Relaxed structures: BeAg2SnSe4

In BeAg2SnSe4, a fraction x of the Ag atoms was replaced by Na. Every composition used one cell of 8 atoms with 2 of these sites, and the atoms and the lattice relaxed.

BeAg2SnSe4 (I-42m), relaxed in PBEsol (VASP):
{"group": "I-42m", "cell": {"a": 5.545, "c": 12.399}, "sites": [["Ag", "4d", 0, 0.5, 0.25], ["Be", "2a", 0, 0, 0], ["Se", "8i", 0.2237, 0.2237, 0.114], ["Sn", "2b", 0, 0, 0.5]]}

BeAg2SnSe4 (I-42m), relaxed in MS0 (VASP):
{"group": "I-42m", "cell": {"a": 5.572, "c": 12.55}, "sites": [["Ag", "4d", 0, 0.5, 0.25], ["Be", "2a", 0, 0, 0], ["Se", "8i", 0.2249, 0.2249, 0.1125], ["Sn", "2b", 0, 0, 0.5]]}

BeNaAgSnSe4 (I-4), relaxed in r2SCAN (VASP):
{"group": "I-4", "cell": {"a": 5.521, "c": 13.249}, "sites": [["Ag", "2c", 0, 0.5, 0.25], ["Be", "2a", 0, 0, 0], ["Na", "2d", 0, 0.5, 0.75], ["Se", "8g", 0.2196, 0.2331, 0.1072], ["Sn", "2b", 0, 0, 0.5]]}

BeNaAgSnSe4 (I-4), relaxed in MS0 (VASP):
{"group": "I-4", "cell": {"a": 5.535, "c": 13.198}, "sites": [["Ag", "2c", 0, 0.5, 0.25], ["Be", "2a", 0, 0, 0], ["Na", "2d", 0, 0.5, 0.75], ["Se", "8g", 0.2173, 0.2332, 0.1075], ["Sn", "2b", 0, 0, 0.5]]}

BeNa2SnSe4 (I-42m), relaxed in r2SCAN (VASP):
{"group": "I-42m", "cell": {"a": 5.531, "c": 13.783}, "sites": [["Be", "2a", 0, 0, 0], ["Na", "4d", 0, 0.5, 0.25], ["Se", "8i", 0.2271, 0.2271, 0.1028], ["Sn", "2b", 0, 0, 0.5]]}
